Relaxed structures: Pnma Cr3C2(001) on Pm-3m BaSnO3(110)

5 cells of Cr3C2(001) on 3 of BaSnO3(110), with [1-10] along [1-10]; the film is strained by −0.1% and −4.7% in the plane and +2.5% along its normal. The learned potential PET-MAD placed the film on the substrate, for up to three pairs of terminations. DFT then relaxed up to 6 Å on each side of the interface, with the rest of the substrate held and the rest of the film rigid, and the same atoms of each slab alone.

The interface (21 Ba, 40 C, 60 Cr, 63 O and 21 Sn atoms), relaxed in r2SCAN+rVV10:
205
Lattice="0 5.8312 0 -12.3698 0 0 0 0 44.8" pbc="T T F"
O -10.307 4.471 6.667
O -6.184 4.471 6.667
O -2.061 4.471 6.667
Ba -8.245 5.684 7.675
Ba -4.122 5.684 7.675
Ba 0.001 5.684 7.675
O -8.245 2.621 7.819
O -4.122 2.621 7.819
O 0.001 2.621 7.819
Sn -10.307 2.974 7.916
Sn -6.183 2.974 7.916
Sn -2.06 2.974 7.916
O -10.308 1.304 9.114
O -6.185 1.304 9.114
O -2.061 1.304 9.114
O -10.312 4.23 9.487
O -6.188 4.23 9.487
O -2.065 4.23 9.487
O -8.247 0.017 10.746
O -4.124 0.017 10.746
O -0.001 0.017 10.746
Sn -10.309 5.826 10.75
Sn -6.185 5.826 10.75
Sn -2.062 5.826 10.75
Ba -8.249 2.889 10.796
Ba -4.126 2.889 10.796
Ba -0.003 2.889 10.796
O -10.308 1.458 12.219
O -6.185 1.458 12.219
O -2.062 1.458 12.219
O -10.308 4.373 12.219
O -6.185 4.373 12.219
O -2.062 4.373 12.219
Ba -8.246 0 13.677
Ba -4.123 0 13.677
Ba 0 0 13.677
Sn -10.308 2.916 13.677
O -8.246 2.916 13.677
Sn -6.185 2.916 13.677
O -4.123 2.916 13.677
Sn -2.062 2.916 13.677
O 0 2.916 13.677
O -10.308 1.458 15.134
O -6.185 1.458 15.134
O -2.062 1.458 15.134
O -10.308 4.373 15.134
O -6.185 4.373 15.134
O -2.062 4.373 15.134
Sn -10.308 0 16.592
O -8.246 0 16.592
Sn -6.185 0 16.592
O -4.123 0 16.592
Sn -2.062 0 16.592
O 0 0 16.592
Ba -8.246 2.916 16.592
Ba -4.123 2.916 16.592
Ba 0 2.916 16.592
O -10.308 1.458 18.05
O -6.185 1.458 18.05
O -2.062 1.458 18.05
O -10.308 4.373 18.05
O -6.185 4.373 18.05
O -2.062 4.373 18.05
Ba -8.246 0 19.508
Ba -4.123 0 19.508
Ba 0 0 19.508
Sn -10.308 2.916 19.508
O -8.246 2.916 19.508
Sn -6.185 2.916 19.508
O -4.123 2.916 19.508
Sn -2.062 2.916 19.508
O 0 2.916 19.508
O -10.308 1.458 20.965
O -6.185 1.458 20.965
O -2.062 1.458 20.965
O -10.308 4.373 20.965
O -6.185 4.373 20.965
O -2.062 4.373 20.965
O -8.242 0.001 22.36
Sn -6.185 0.015 22.402
O -4.132 0.026 22.402
Sn -2.055 0.006 22.418
Ba -12.369 2.898 22.399
Ba -8.238 2.916 22.421
Ba -4.102 2.923 22.385
O -12.342 5.765 22.434
Sn -10.292 5.807 22.416
O -10.29 1.413 23.91
O -1.939 1.436 23.914
O -6.23 1.485 23.919
O -6.246 4.397 23.911
O -2.126 4.457 23.946
O -10.156 4.336 24.022
O -4.049 2.719 24.999
O -0.014 3.088 25.019
Ba -4.157 0.041 25.126
Ba -8.224 0.08 25.113
Ba -0.014 5.799 25.155
Sn -2.041 2.936 25.438
Sn -6.024 2.997 25.446
Sn -10.412 2.823 25.496
O -8.097 2.627 25.788
O -2.274 0.732 26.879
O -9.058 4.592 27.048
O -6.391 5.729 26.961
Cr -8.191 2.949 27.758
Cr -5.703 4.191 27.973
Cr -10.707 1.917 28.077
Cr -0.833 0.662 28.199
Cr -3.124 5.389 28.19
Cr -2.963 1.961 28.258
Cr -0.459 3.109 28.296
Cr -5.501 0.733 28.382
Cr -10.261 4.295 28.395
Cr -7.869 5.392 28.362
C -11.356 0.206 28.599
C -8.894 1.386 28.585
C -6.466 2.589 28.636
C -3.909 3.705 28.631
C -1.368 4.752 28.674
C -3.914 0.86 29.625
C -1.454 2.037 29.616
C -11.334 3.159 29.651
C -6.38 5.523 29.746
C -8.85 4.363 29.771
Cr -9.79 0.246 29.926
Cr -7.362 1.406 29.888
Cr -4.873 2.557 29.899
Cr -2.385 3.72 29.948
Cr -12.234 4.887 29.93
Cr -2.103 0.273 30.297
Cr -11.972 1.433 30.312
Cr -9.496 2.599 30.29
Cr -7.018 3.756 30.283
Cr -4.578 4.92 30.269
C -8.515 0.729 31.44
C -6.044 1.891 31.428
C -3.573 3.036 31.449
C -1.087 4.206 31.462
C -10.976 5.379 31.46
Cr -4.062 1.099 31.732
Cr -1.581 2.255 31.733
Cr -11.476 3.439 31.76
Cr -9.011 4.62 31.772
Cr -6.547 5.79 31.76
Cr -10.252 1.129 32.321
Cr -7.779 2.291 32.322
Cr -5.315 3.456 32.318
Cr -2.835 4.61 32.328
Cr -0.353 5.777 32.325
C -2.332 0.721 32.645
C -12.225 1.886 32.645
C -4.808 5.396 32.643
C -9.743 3.056 32.653
C -7.278 4.229 32.651
Cr -8.271 0.258 33.775
Cr -5.796 1.424 33.775
Cr -3.323 2.591 33.775
Cr -0.849 3.757 33.775
Cr -10.744 4.923 33.775
Cr -3.628 0.251 34.17
Cr -1.154 1.417 34.17
Cr -11.05 2.583 34.17
Cr -8.576 3.75 34.17
Cr -6.102 4.916 34.17
C -10.086 0.845 34.37
C -7.612 2.011 34.37
C -5.138 3.178 34.37
C -2.664 4.344 34.37
C -0.19 5.51 34.37
C -5.107 0.131 35.554
C -2.633 1.297 35.554
C -0.159 2.463 35.554
C -10.055 3.63 35.554
C -7.581 4.796 35.554
Cr -11.581 0.744 35.749
Cr -9.107 1.911 35.749
Cr -6.633 3.077 35.749
Cr -4.159 4.243 35.749
Cr -1.685 5.409 35.749
Cr -6.946 0.749 36.058
Cr -4.472 1.915 36.058
Cr -1.998 3.081 36.058
Cr -11.894 4.247 36.058
Cr -9.42 5.414 36.058
C -0.555 0.356 37.301
C -10.451 1.523 37.301
C -7.977 2.689 37.301
C -5.503 3.855 37.301
C -3.029 5.021 37.301
Cr -2.514 1.062 37.564
Cr -0.04 2.228 37.564
Cr -9.936 3.395 37.564
Cr -7.462 4.561 37.564
Cr -4.988 5.727 37.564
Cr -8.619 1.009 38.009
Cr -6.145 2.175 38.009
Cr -3.671 3.341 38.009
Cr -1.197 4.507 38.009
Cr -11.093 5.674 38.009
C -6.774 0.39 38.148
C -4.3 1.556 38.148
C -1.826 2.723 38.148
C -11.722 3.889 38.148
C -9.248 5.055 38.148

The strained slab of Pnma Cr3C2(001) alone (40 C and 60 Cr atoms), relaxed in r2SCAN+rVV10:
100
Lattice="0 5.8312 0 -12.3698 0 0 0 0 23.04" pbc="T T F"
Cr -0.741 0.748 6.544
Cr -10.637 1.914 6.544
Cr -8.163 3.08 6.544
Cr -5.689 4.247 6.544
Cr -3.215 5.413 6.544
Cr -5.36 0.761 6.748
Cr -2.886 1.927 6.748
Cr -0.412 3.093 6.748
Cr -10.308 4.26 6.748
Cr -7.834 5.426 6.748
C -11.288 0.153 6.956
C -8.814 1.319 6.955
C -6.34 2.485 6.955
C -3.866 3.652 6.955
C -1.392 4.818 6.955
C -3.865 0.859 8.051
C -1.391 2.025 8.051
C -11.287 3.191 8.051
C -8.813 4.357 8.051
C -6.339 5.524 8.051
Cr -9.765 0.225 8.312
Cr -7.291 1.391 8.312
Cr -4.817 2.557 8.312
Cr -2.343 3.724 8.312
Cr -12.239 4.89 8.312
Cr -2.035 0.248 8.636
Cr -11.931 1.415 8.636
Cr -9.457 2.581 8.636
Cr -6.984 3.747 8.636
Cr -4.51 4.913 8.636
C -8.465 0.696 9.819
C -5.991 1.862 9.819
C -3.517 3.028 9.819
C -1.043 4.194 9.819
C -10.939 5.361 9.819
Cr -4.013 1.08 10.125
Cr -1.539 2.246 10.125
Cr -11.435 3.412 10.125
Cr -8.961 4.579 10.125
Cr -6.487 5.745 10.125
Cr -10.203 1.09 10.709
Cr -7.729 2.256 10.709
Cr -5.255 3.422 10.709
Cr -2.781 4.589 10.709
Cr -0.307 5.755 10.709
C -2.28 0.697 11.022
C -12.175 1.863 11.022
C -9.701 3.029 11.021
C -7.227 4.195 11.022
C -4.753 5.362 11.021
Cr -8.224 0.235 12.153
Cr -5.75 1.402 12.153
Cr -3.276 2.568 12.153
Cr -0.802 3.734 12.153
Cr -10.698 4.9 12.153
Cr -3.582 0.228 12.547
Cr -1.108 1.395 12.547
Cr -11.004 2.561 12.547
Cr -8.53 3.727 12.547
Cr -6.056 4.893 12.547
C -10.04 0.822 12.748
C -7.566 1.989 12.748
C -5.092 3.155 12.748
C -2.618 4.321 12.748
C -0.144 5.487 12.748
C -5.061 0.108 13.931
C -2.587 1.275 13.931
C -0.113 2.441 13.931
C -10.009 3.607 13.931
C -7.535 4.773 13.931
Cr -11.535 0.722 14.126
Cr -9.061 1.888 14.126
Cr -6.587 3.054 14.126
Cr -4.113 4.22 14.126
Cr -1.639 5.386 14.126
Cr -6.899 0.726 14.435
Cr -4.425 1.892 14.435
Cr -1.951 3.058 14.435
Cr -11.847 4.225 14.435
Cr -9.373 5.391 14.435
C -0.509 0.334 15.678
C -10.405 1.5 15.678
C -7.931 2.666 15.678
C -5.457 3.832 15.678
C -2.983 4.999 15.678
Cr -2.467 1.039 15.941
Cr -12.363 2.206 15.941
Cr -9.889 3.372 15.941
Cr -7.415 4.538 15.941
Cr -4.941 5.704 15.941
Cr -8.573 0.986 16.387
Cr -6.099 2.152 16.387
Cr -3.625 3.318 16.387
Cr -1.151 4.485 16.387
Cr -11.047 5.651 16.387
C -6.727 0.367 16.525
C -4.253 1.534 16.525
C -1.779 2.7 16.525
C -11.675 3.866 16.525
C -9.201 5.032 16.525

The interface (21 Ba, 40 C, 60 Cr, 63 O and 21 Sn atoms), relaxed in r2SCAN+rVV10:
205
Lattice="0 5.8312 0 -12.3698 0 0 0 0 44.8" pbc="T T F"
O -10.307 4.471 6.657
O -6.184 4.471 6.657
O -2.061 4.471 6.657
Ba -8.245 5.684 7.665
Ba -4.122 5.684 7.665
Ba 0.001 5.684 7.665
O -8.245 2.621 7.809
O -4.122 2.621 7.809
O 0.001 2.621 7.809
Sn -10.307 2.974 7.906
Sn -6.183 2.974 7.906
Sn -2.06 2.974 7.906
O -10.308 1.304 9.105
O -6.185 1.304 9.105
O -2.061 1.304 9.105
O -10.312 4.23 9.477
O -6.188 4.23 9.477
O -2.065 4.23 9.477
O -8.247 0.017 10.736
O -4.124 0.017 10.736
O -0.001 0.017 10.736
Sn -10.309 5.826 10.74
Sn -6.185 5.826 10.74
Sn -2.062 5.826 10.74
Ba -8.249 2.889 10.787
Ba -4.126 2.889 10.787
Ba -0.003 2.889 10.787
O -10.308 1.458 12.209
O -6.185 1.458 12.209
O -2.062 1.458 12.209
O -10.308 4.373 12.209
O -6.185 4.373 12.209
O -2.062 4.373 12.209
Ba -8.246 0 13.667
Ba -4.123 0 13.667
Ba 0 0 13.667
Sn -10.308 2.916 13.667
O -8.246 2.916 13.667
Sn -6.185 2.916 13.667
O -4.123 2.916 13.667
Sn -2.062 2.916 13.667
O 0 2.916 13.667
O -10.308 1.458 15.125
O -6.185 1.458 15.125
O -2.062 1.458 15.125
O -10.308 4.373 15.125
O -6.185 4.373 15.125
O -2.062 4.373 15.125
Sn -10.308 0 16.583
O -8.246 0 16.583
Sn -6.185 0 16.583
O -4.123 0 16.583
Sn -2.062 0 16.583
O 0 0 16.583
Ba -8.246 2.916 16.583
Ba -4.123 2.916 16.583
Ba 0 2.916 16.583
O -10.308 1.458 18.04
O -6.185 1.458 18.04
O -2.062 1.458 18.04
O -10.308 4.373 18.04
O -6.185 4.373 18.04
O -2.062 4.373 18.04
Ba -8.246 0 19.498
Ba -4.123 0 19.498
Ba 0 0 19.498
Sn -10.308 2.916 19.498
O -8.246 2.916 19.498
Sn -6.185 2.916 19.498
O -4.123 2.916 19.498
Sn -2.062 2.916 19.498
O 0 2.916 19.498
O -10.308 1.458 20.956
O -6.185 1.458 20.956
O -2.062 1.458 20.956
O -10.308 4.373 20.956
O -6.185 4.373 20.956
O -2.062 4.373 20.956
Sn -10.307 0 22.426
O -8.23 0.02 22.385
Sn -6.181 0.012 22.368
O -4.118 0.01 22.363
Ba -8.308 2.915 22.423
Ba -4.097 2.917 22.369
Sn -2.077 5.816 22.427
O -0.029 5.793 22.442
Ba -12.327 2.896 22.459
O -6.103 4.328 23.733
O -6.141 1.446 23.893
O -2.117 1.421 23.931
O -10.331 1.481 23.881
O -10.249 4.416 23.918
O -2.194 4.34 24.019
O -12.322 2.948 25.139
Ba -8.296 5.823 25.133
Ba -4.194 0.104 25.181
Ba -12.335 5.722 25.178
O -8.193 2.754 25.259
Sn -6.242 3.034 25.27
Sn -1.974 2.848 25.506
Sn -10.308 2.783 25.631
O -4.359 2.745 25.845
O -6.301 4.794 26.387
O -10.299 0.745 26.649
O -3.201 4.652 27.001
Cr -4.104 3.297 27.967
C -1.04 0.29 28.108
C -8.514 3.883 28.138
Cr -6.675 4.473 28.135
Cr -11.504 0.943 28.227
C -3.567 1.463 28.227
Cr -1.705 2.06 28.192
C -6.013 2.642 28.165
Cr -9.216 5.691 28.243
C -11.027 4.949 28.332
Cr -2.872 5.537 28.536
Cr -10.264 3.32 28.618
Cr -5.354 0.986 28.747
Cr -7.804 2.202 28.738
Cr -0.423 4.461 28.756
C -7.343 0.253 29.036
C -12.283 2.513 29.048
C -9.744 1.496 29.092
C -2.357 3.667 29.102
C -4.908 4.802 29.069
Cr -0.908 0.686 30.226
Cr -3.363 1.871 30.195
Cr -5.81 3.06 30.202
Cr -8.328 4.204 30.244
Cr -10.794 5.35 30.273
Cr -3.655 4.219 30.538
Cr -8.633 0.698 30.563
Cr -11.081 1.872 30.556
Cr -1.209 2.997 30.573
Cr -6.171 5.364 30.564
C -5.198 1.275 30.739
C -2.712 0.126 30.791
C -7.662 2.442 30.752
C -10.14 3.597 30.779
C -0.268 4.748 30.756
C -10.127 0.798 31.938
C -0.23 1.952 31.948
C -2.706 3.129 31.947
C -5.175 4.301 31.936
C -7.655 5.463 31.948
Cr -4.236 0.201 32.119
Cr -6.693 1.371 32.126
Cr -9.167 2.535 32.136
Cr -11.651 3.693 32.129
Cr -1.754 4.858 32.128
Cr -11.956 0.206 32.505
Cr -2.066 1.365 32.493
Cr -4.532 2.543 32.489
Cr -6.994 3.698 32.491
Cr -9.473 4.87 32.507
C -5.531 0.656 33.659
C -8.005 1.823 33.659
C -10.479 2.989 33.659
C -0.584 4.155 33.659
C -3.058 5.321 33.659
Cr -9.974 1.054 33.965
Cr -0.078 2.22 33.965
Cr -2.552 3.387 33.965
Cr -5.026 4.553 33.965
Cr -7.5 5.719 33.965
Cr -3.787 1.054 34.55
Cr -6.261 2.22 34.55
Cr -8.735 3.386 34.55
Cr -11.209 4.553 34.55
Cr -1.313 5.719 34.55
C -11.714 0.657 34.852
C -1.818 1.823 34.852
C -4.292 2.989 34.852
C -6.766 4.155 34.852
C -9.24 5.322 34.852
Cr -5.778 0.193 36.016
Cr -8.252 1.359 36.016
Cr -10.726 2.526 36.016
Cr -0.83 3.692 36.016
Cr -3.304 4.858 36.016
Cr -10.413 0.175 36.386
Cr -0.517 1.341 36.386
Cr -2.991 2.507 36.386
Cr -5.465 3.673 36.386
Cr -7.939 4.84 36.386
C -3.949 0.806 36.63
C -6.423 1.972 36.63
C -8.896 3.138 36.63
C -11.37 4.304 36.63
C -1.474 5.471 36.63
C -8.892 0.122 37.683
C -11.366 1.288 37.683
C -1.47 2.454 37.683
C -3.944 3.62 37.683
C -6.418 4.787 37.683
Cr -2.453 0.7 37.946
Cr -4.927 1.866 37.946
Cr -7.401 3.033 37.946
Cr -9.875 4.199 37.946
Cr -12.349 5.365 37.946
Cr -7.079 0.699 38.159
Cr -9.553 1.866 38.159
Cr -12.027 3.032 38.159
Cr -2.131 4.198 38.159
Cr -4.605 5.364 38.159

The strained slab of Pnma Cr3C2(001) alone (40 C and 60 Cr atoms), relaxed in r2SCAN+rVV10:
100
Lattice="0 5.8312 0 -12.3698 0 0 0 0 23.04" pbc="T T F"
C -1.054 0.365 6.535
C -3.528 1.531 6.535
C -6.002 2.698 6.535
C -8.476 3.864 6.535
C -10.95 5.03 6.535
Cr -11.584 0.968 6.693
Cr -1.688 2.134 6.693
Cr -4.162 3.3 6.693
Cr -6.636 4.466 6.693
Cr -9.11 5.633 6.693
Cr -5.315 1.029 7.081
Cr -7.789 2.196 7.081
Cr -10.263 3.362 7.081
Cr -0.367 4.528 7.081
Cr -2.841 5.694 7.081
C -7.265 0.334 7.371
C -9.739 1.5 7.371
C -12.213 2.667 7.371
C -2.317 3.833 7.371
C -4.791 4.999 7.371
Cr -0.895 0.686 8.638
Cr -3.369 1.853 8.638
Cr -5.843 3.019 8.638
Cr -8.317 4.185 8.638
Cr -10.791 5.351 8.638
Cr -8.626 0.689 8.914
Cr -11.1 1.855 8.914
Cr -1.204 3.021 8.914
Cr -3.678 4.187 8.914
Cr -6.152 5.354 8.914
C -2.729 0.085 9.127
C -5.203 1.252 9.127
C -7.677 2.418 9.127
C -10.151 3.584 9.127
C -0.255 4.75 9.127
C -10.121 0.796 10.295
C -0.225 1.962 10.295
C -2.699 3.129 10.295
C -5.173 4.295 10.295
C -7.647 5.461 10.295
Cr -4.219 0.202 10.495
Cr -6.693 1.368 10.495
Cr -9.167 2.534 10.495
Cr -11.641 3.7 10.495
Cr -1.745 4.867 10.495
Cr -11.946 0.206 10.886
Cr -2.05 1.373 10.886
Cr -4.524 2.539 10.886
Cr -6.998 3.705 10.886
Cr -9.472 4.871 10.886
C -5.521 0.666 12.025
C -7.995 1.832 12.025
C -10.469 2.998 12.025
C -0.573 4.165 12.025
C -3.047 5.331 12.025
Cr -9.963 1.064 12.331
Cr -0.067 2.23 12.331
Cr -2.541 3.396 12.331
Cr -5.015 4.562 12.331
Cr -7.489 5.729 12.331
Cr -3.777 1.064 12.916
Cr -6.251 2.23 12.916
Cr -8.725 3.396 12.916
Cr -11.199 4.562 12.916
Cr -1.303 5.729 12.916
C -11.703 0.666 13.218
C -1.807 1.832 13.218
C -4.281 2.999 13.218
C -6.755 4.165 13.218
C -9.229 5.331 13.218
Cr -5.767 0.203 14.382
Cr -8.241 1.369 14.382
Cr -10.715 2.535 14.382
Cr -0.819 3.701 14.382
Cr -3.293 4.868 14.382
Cr -10.402 0.184 14.752
Cr -0.507 1.351 14.752
Cr -2.981 2.517 14.752
Cr -5.455 3.683 14.752
Cr -7.928 4.849 14.752
C -3.938 0.815 14.996
C -6.412 1.981 14.996
C -8.886 3.148 14.996
C -11.36 4.314 14.996
C -1.464 5.48 14.996
C -8.882 0.131 16.049
C -11.356 1.298 16.049
C -1.46 2.464 16.049
C -3.934 3.63 16.049
C -6.408 4.796 16.049
Cr -2.442 0.71 16.312
Cr -4.916 1.876 16.312
Cr -7.39 3.042 16.312
Cr -9.864 4.208 16.312
Cr -12.338 5.375 16.312
Cr -7.068 0.709 16.525
Cr -9.542 1.875 16.525
Cr -12.016 3.041 16.525
Cr -2.12 4.208 16.525
Cr -4.594 5.374 16.525
